Relaxed surfaces of LaBaSiNO3 (Pnma)

Miller indices refer to the conventional cell with roughly a = 7.3 Å, b = 5.7 Å, c = 9.9 Å. A slab's termination, or an adsorbate's site, needn't be the most stable one. Unless it was free, the lattice is the bulk crystal's, which may come from another functional.

A (101) slab (8 Ba, 8 La, 8 N, 24 O and 8 Si atoms), relaxed in r2SCAN with the first 24 atoms held:
56
Lattice="5.7087 0 0 0 12.3019 0 0 0 26.9594" pbc="T T F"
O 2.942 8.68 11.274
O 5.621 8.68 11.274
Si 4.282 7.703 11.42
La 4.282 4.607 11.746
La 1.427 10.697 11.664
N 4.282 2.041 11.875
Ba 1.427 2.221 12.071
Si 4.282 0.401 12.276
N 4.282 6.846 12.875
Ba 1.427 6.982 13.103
O 2.942 12.282 13.169
O 5.621 12.282 13.169
O 0.088 4.399 13.79
O 2.766 4.399 13.79
Ba 4.282 9.699 13.856
N 1.427 9.834 14.084
Si 1.427 3.978 14.684
Ba 4.282 2.158 14.889
N 1.427 2.338 15.084
La 1.427 12.074 15.213
La 4.282 5.984 15.295
Si 1.427 8.978 15.539
O 0.088 8.001 15.685
O 2.766 8.001 15.685
Ba 4.282 5.251 7.993
O 0.03 0.163 8.167
O 2.824 0.163 8.167
N 1.427 5.806 8.305
Ba 4.282 10.364 8.731
Si 1.427 11.953 8.848
N 1.427 10.234 9.123
La 4.282 1.55 9.435
La 1.427 7.777 9.548
O 0.042 3.726 9.641
O 2.812 3.726 9.641
Si 1.427 4.661 9.563
O 4.282 6.796 10.024
O 1.427 0.407 10.348
O 1.427 5.481 11.023
O 4.282 11.713 10.955
O 4.282 11.2 15.937
O 1.427 4.968 16.004
O 4.282 3.972 16.611
O 1.427 9.885 16.936
O 2.897 0.653 17.318
O 5.666 0.653 17.318
La 4.282 8.904 17.411
Si 4.282 12.02 17.397
La 1.427 2.829 17.525
N 4.282 6.447 17.836
Si 4.282 4.728 18.111
Ba 1.427 6.317 18.229
N 4.282 10.875 18.654
O 2.885 4.216 18.793
O 5.678 4.216 18.793
Ba 1.427 11.43 18.967

A (001) slab (8 Ba, 8 La, 8 N, 24 O and 8 Si atoms), relaxed in r2SCAN with the first 28 atoms held:
56
Lattice="5.7087 0 0 0 7.3396 0 0 0 34.5328" pbc="T T F"
La 1.427 3.619 12.836
O 2.942 5.772 13.21
O 5.621 5.772 13.21
Ba 4.282 1.112 13.933
N 1.427 1.376 13.96
O 4.282 3.663 14.089
Si 4.282 5.306 14.081
Si 1.427 2.033 15.515
O 1.427 3.676 15.507
N 4.282 5.963 15.637
Ba 1.427 6.227 15.664
O 0.088 1.568 16.386
O 2.766 1.568 16.386
La 4.282 3.721 16.76
La 4.282 0.051 17.773
O 0.088 5.237 18.146
O 2.766 5.237 18.146
N 4.282 2.293 18.896
Ba 1.427 2.557 18.869
O 1.427 0.006 19.025
Si 1.427 5.703 19.018
O 4.282 7.333 20.444
Si 4.282 1.636 20.452
Ba 4.282 4.782 20.6
N 1.427 5.046 20.573
O 2.942 2.102 21.323
O 5.621 2.102 21.323
La 1.427 7.289 21.697
La 4.282 7.138 8.183
O 0.076 5.357 8.35
O 2.779 5.357 8.35
N 4.282 1.961 8.933
Ba 1.427 2.701 8.966
O 1.427 0.113 9.234
Si 1.427 5.8 9.165
Si 4.282 1.566 10.568
Ba 4.282 4.678 10.7
N 1.427 5.067 10.707
O 4.282 7.258 10.715
O 2.951 2.126 11.399
O 5.612 2.126 11.399
La 1.427 7.283 11.837
La 1.427 3.613 22.696
O 2.951 5.796 23.134
O 5.612 5.796 23.134
Ba 4.282 1.009 23.833
N 1.427 1.397 23.826
O 4.282 3.588 23.818
Si 4.282 5.235 23.965
O 1.427 3.783 25.299
Si 1.427 2.131 25.368
N 4.282 5.63 25.6
Ba 1.427 6.371 25.567
O 0.076 1.688 26.183
O 2.779 1.688 26.183
La 4.282 3.468 26.35

A (010) slab (8 Ba, 8 La, 8 N, 24 O and 8 Si atoms), relaxed in r2SCAN with the first 24 atoms held:
56
Lattice="7.3396 0 0 0 9.8726 0 0 0 27.0415" pbc="T T F"
Si 1.636 0.717 12.094
O 7.333 0.709 12.094
Ba 4.782 0.866 12.094
Ba 1.112 4.071 12.094
O 3.663 4.227 12.094
Si 5.306 4.219 12.094
N 5.963 5.775 12.094
La 3.721 6.898 12.094
La 0.051 7.911 12.094
N 2.293 9.034 12.094
O 2.102 1.588 13.433
O 5.772 3.348 13.433
O 1.568 6.524 13.609
O 5.237 8.284 13.609
N 5.046 0.838 14.948
La 7.289 1.962 14.948
La 3.619 2.974 14.948
N 1.376 4.098 14.948
O 3.676 5.645 14.948
Si 2.033 5.653 14.948
Ba 6.227 5.802 14.948
Ba 2.557 9.007 14.948
O 0.006 9.163 14.948
Si 5.703 9.156 14.948
O 1.341 6.492 8.057
O 5.011 8.317 8.057
Ba 6.144 6.19 8.838
Ba 2.474 8.619 8.838
O 3.63 5.381 9.127
O 7.3 9.428 9.127
N 4.991 1.027 9.222
N 1.322 3.91 9.222
Si 1.961 5.499 9.167
Si 5.63 9.31 9.167
La 7.277 1.948 9.532
La 3.607 2.988 9.532
O 1.679 6.356 10.62
O 5.349 8.453 10.62
O 2.094 1.605 10.776
O 5.764 3.331 10.776
O 1.576 6.542 16.266
O 5.245 8.267 16.266
O 1.991 1.42 16.421
O 5.661 3.516 16.421
La 3.733 6.885 17.509
La 0.063 7.924 17.509
N 6.018 5.963 17.819
N 2.348 8.846 17.819
O 0.04 0.445 17.914
Si 1.709 0.562 17.875
Si 5.379 4.374 17.875
O 3.709 4.491 17.914
Ba 4.866 1.253 18.203
Ba 1.196 3.683 18.203
O 2.328 1.556 18.985
O 5.998 3.38 18.985

A (100) slab (8 Ba, 8 La, 8 N, 24 O and 8 Si atoms), relaxed in r2SCAN with the first 24 atoms held:
56
Lattice="5.7087 0 0 0 9.8726 0 0 0 30.492" pbc="T T F"
Ba 4.282 9.007 12.689
N 1.427 9.034 12.953
O 0.088 1.588 13.144
O 2.766 1.588 13.144
Si 4.282 5.653 13.213
Si 1.427 0.717 13.61
O 2.942 6.524 13.678
O 5.621 6.524 13.678
N 4.282 4.098 13.87
Ba 1.427 4.071 14.134
La 1.427 7.911 15.195
O 4.282 9.163 15.24
O 1.427 0.709 15.252
La 4.282 1.962 15.297
Ba 4.282 5.802 16.358
N 1.427 5.775 16.622
O 0.088 3.348 16.814
O 2.766 3.348 16.814
Si 4.282 9.156 16.882
Si 1.427 4.219 17.279
O 2.942 8.284 17.348
O 5.621 8.284 17.348
N 4.282 0.838 17.539
Ba 1.427 0.866 17.803
O 4.282 9.455 7.988
La 4.282 1.916 8.204
Ba 4.282 6.071 9.009
O 0.094 3.26 9.218
O 2.76 3.26 9.218
N 1.427 5.717 9.408
Si 4.282 9.204 9.605
Si 1.427 4.104 9.793
O 2.993 8.356 10.161
O 5.57 8.356 10.161
N 4.282 0.919 10.26
Ba 1.427 0.713 10.548
O 1.427 3.806 11.431
La 1.427 6.883 11.396
O 4.282 5.6 11.555
La 4.282 3.009 11.677
La 1.427 6.864 18.815
O 1.427 4.273 18.937
La 4.282 2.99 19.096
O 4.282 6.067 19.061
Ba 4.282 9.16 19.944
N 1.427 8.954 20.232
O 0.139 1.516 20.331
O 2.716 1.516 20.331
Si 4.282 5.769 20.699
Si 1.427 0.669 20.887
N 4.282 4.155 21.084
O 2.948 6.613 21.274
O 5.615 6.613 21.274
Ba 1.427 3.802 21.483
La 1.427 7.957 22.288
O 1.427 0.418 22.504

A (101) slab (8 Ba, 8 La, 8 N, 24 O and 8 Si atoms), relaxed in RPBE with the first 28 atoms held:
56
Lattice="5.8784 0 0 0 12.4532 0 0 0 27.0448" pbc="T T F"
O 1.47 5.736 10.919
O 4.409 11.951 10.903
O 3.05 8.771 11.258
O 5.768 8.771 11.258
Si 4.409 7.78 11.445
La 1.47 10.779 11.669
La 4.409 4.664 11.819
N 4.409 2.092 11.929
Ba 1.47 2.208 12.088
Si 4.409 0.413 12.291
N 4.409 6.947 12.946
Ba 1.47 7.065 13.104
O 3.05 12.4 13.186
O 5.768 12.4 13.186
O 0.11 4.475 13.859
O 2.829 4.475 13.859
Ba 4.409 9.81 13.94
N 1.47 9.928 14.098
Si 1.47 4.008 14.754
Ba 4.409 2.213 14.957
N 1.47 2.33 15.116
La 1.47 12.211 15.226
La 4.409 6.096 15.376
Si 1.47 9.095 15.6
O 0.11 8.103 15.787
O 2.829 8.103 15.787
O 1.47 4.924 16.142
O 4.409 11.139 16.125
Ba 4.409 5.34 8.003
O 0.05 0.231 8.187
O 2.889 0.231 8.187
N 1.47 5.908 8.212
Ba 4.409 10.569 8.69
Si 1.47 12.119 8.86
N 1.47 10.373 9.082
La 4.409 1.598 9.441
Si 1.47 4.782 9.519
La 1.47 7.875 9.501
O 0.066 3.826 9.662
O 2.873 3.826 9.662
O 4.409 6.812 10.067
O 1.47 0.362 10.412
O 4.409 4.059 16.633
O 1.47 10.063 16.977
O 3.005 0.596 17.382
O 5.813 0.596 17.382
La 4.409 8.999 17.544
Si 4.409 12.093 17.526
La 1.47 2.824 17.604
N 4.409 6.501 17.962
Si 4.409 4.756 18.185
Ba 1.47 6.306 18.355
N 4.409 10.967 18.832
O 2.989 4.191 18.858
O 5.828 4.191 18.858
Ba 1.47 11.534 19.042

A (101) slab (8 Ba, 8 La, 8 N, 24 O and 8 Si atoms), relaxed in RPBE with the first 38 atoms held:
56
Lattice="5.8784 0 0 0 12.4532 0 0 0 27.0448" pbc="T T F"
Ba 4.409 5.34 6.753
O 0.05 0.231 6.937
O 2.889 0.231 6.937
N 1.47 5.908 6.962
Ba 4.409 10.569 7.44
Si 1.47 12.119 7.61
N 1.47 10.373 7.832
La 4.409 1.598 8.191
Si 1.47 4.782 8.269
La 1.47 7.875 8.251
O 0.066 3.826 8.412
O 2.873 3.826 8.412
O 4.409 6.812 8.817
O 1.47 0.362 9.162
O 1.47 5.736 9.669
O 4.409 11.951 9.653
O 3.05 8.771 10.008
O 5.768 8.771 10.008
Si 4.409 7.78 10.195
La 1.47 10.779 10.419
La 4.409 4.664 10.569
N 4.409 2.092 10.679
Ba 1.47 2.208 10.838
Si 4.409 0.413 11.041
N 4.409 6.947 11.696
Ba 1.47 7.065 11.854
O 3.05 12.4 11.936
O 5.768 12.4 11.936
O 0.11 4.475 12.609
O 2.829 4.475 12.609
Ba 4.409 9.81 12.69
N 1.47 9.928 12.848
Si 1.47 4.008 13.504
Ba 4.409 2.213 13.707
N 1.47 2.33 13.866
La 1.47 12.211 13.976
La 4.409 6.096 14.126
Si 1.47 9.095 14.35
O 0.099 8.118 14.469
O 2.841 8.118 14.469
O 4.409 11.302 14.778
O 1.47 4.937 14.893
O 4.409 4.066 15.398
O 1.47 10.025 15.749
O 2.997 0.633 16.182
O 5.821 0.633 16.182
La 4.409 9.003 16.253
Si 4.409 12.135 16.255
La 1.47 2.835 16.357
N 4.409 6.527 16.704
Si 4.409 4.776 16.941
Ba 1.47 6.316 17.123
N 4.409 10.954 17.515
O 2.989 4.223 17.621
O 5.829 4.223 17.621
Ba 1.47 11.539 17.788

A (101) slab with H added as an adsorbate (8 Ba, 1 H, 8 La, 8 N, 24 O and 8 Si atoms, net moment 1 μB), relaxed in RPBE with the first 38 atoms held:
57
Lattice="5.8784 0 0 0 12.4532 0 0 0 27.0448" pbc="T T F"
Ba 4.409 5.34 6.753
O 0.05 0.231 6.937
O 2.889 0.231 6.937
N 1.47 5.908 6.962
Ba 4.409 10.569 7.44
Si 1.47 12.119 7.61
N 1.47 10.373 7.832
La 4.409 1.598 8.191
Si 1.47 4.782 8.269
La 1.47 7.875 8.251
O 0.066 3.826 8.412
O 2.873 3.826 8.412
O 4.409 6.812 8.817
O 1.47 0.362 9.162
O 1.47 5.736 9.669
O 4.409 11.951 9.653
O 3.05 8.771 10.008
O 5.768 8.771 10.008
Si 4.409 7.78 10.195
La 1.47 10.779 10.419
La 4.409 4.664 10.569
N 4.409 2.092 10.679
Ba 1.47 2.208 10.838
Si 4.409 0.413 11.041
N 4.409 6.947 11.696
Ba 1.47 7.065 11.854
O 3.05 12.4 11.936
O 5.768 12.4 11.936
O 0.11 4.475 12.609
O 2.829 4.475 12.609
Ba 4.409 9.81 12.69
N 1.47 9.928 12.848
Si 1.47 4.008 13.504
Ba 4.409 2.213 13.707
N 1.47 2.33 13.866
La 1.47 12.211 13.976
La 4.409 6.096 14.126
Si 1.47 9.095 14.35
O 0.09 8.133 14.519
O 2.849 8.132 14.518
O 1.47 4.932 14.896
O 4.41 11.195 14.888
O 4.411 4.052 15.393
O 1.471 10.161 15.641
O 3.006 0.662 16.138
O 5.812 0.663 16.139
Si 4.409 12.207 16.203
La 1.468 2.859 16.348
La 4.407 8.835 16.353
N 4.408 6.496 16.697
Si 4.409 4.743 16.937
Ba 1.47 6.306 17.332
O 3.002 4.194 17.635
O 5.815 4.196 17.637
N 4.41 11.099 17.575
Ba 1.471 11.415 17.779
H 4.409 11.497 18.52
